Relaxed surfaces of ZnAgGaTe3 (I-42d)

Miller indices refer to the conventional cell with roughly a = 6.2 Å, c = 36.5 Å. A slab's termination, or an adsorbate's site, needn't be the most stable one. Unless it was free, the lattice is the bulk crystal's, which may come from another functional.

A (103) slab (8 Ag, 8 Ga, 24 Te and 8 Zn atoms), relaxed in r2SCAN+rVV10 with the first 21 atoms held:
48
Lattice="6.2312 0 0 -3.1156 20.4515 0 0 0 26.9479" pbc="T T F"
Ga 3.116 3.953 11.387
Ga 0 10.803 11.404
Zn 3.116 17.604 11.396
Te 4.673 1.934 12.04
Te 1.496 8.719 11.99
Te -1.496 15.628 12.037
Ag 0 20.225 12.742
Zn 0 6.666 12.781
Ag 3.116 13.559 12.82
Te 1.642 4.68 13.443
Te -1.504 11.423 13.474
Te 1.642 18.166 13.505
Ag 3.116 9.287 14.128
Ag 0 2.621 14.206
Zn 0 16.18 14.167
Te 1.558 0.461 14.908
Te 4.735 7.218 14.911
Te 1.496 14.127 14.958
Ga 0 12.043 15.544
Zn 3.116 5.242 15.552
Ga 3.116 18.893 15.561
Te 5.059 0.295 7.875
Ag 3.159 2.021 8.29
Te 1.678 16.824 9.303
Zn 0.496 19.159 9.348
Te 1.379 3.571 9.382
Te 4.64 10.295 9.459
Ga 0.012 1.392 9.97
Te 1.718 12.686 10.505
Zn 3.638 8.285 10.608
Ga 0.52 14.913 10.618
Te 4.729 5.942 10.685
Te -1.663 19.683 10.667
Te 4.557 3.121 16.308
Te 1.533 10.004 16.252
Zn 3.601 14.596 16.35
Te -1.502 16.915 16.265
Ga 3.128 0.969 16.981
Ga -0.083 8.039 16.979
Te 1.43 5.861 17.475
Te -1.348 12.82 17.635
Te 1.373 19.229 17.551
Zn 0.425 3.457 17.768
Ag 3.656 10.353 17.91
Ag 0.071 0.251 18.692
Ag 3.27 7.191 18.775
Te 1.981 1.952 19.163
Te -0.928 8.696 19.329
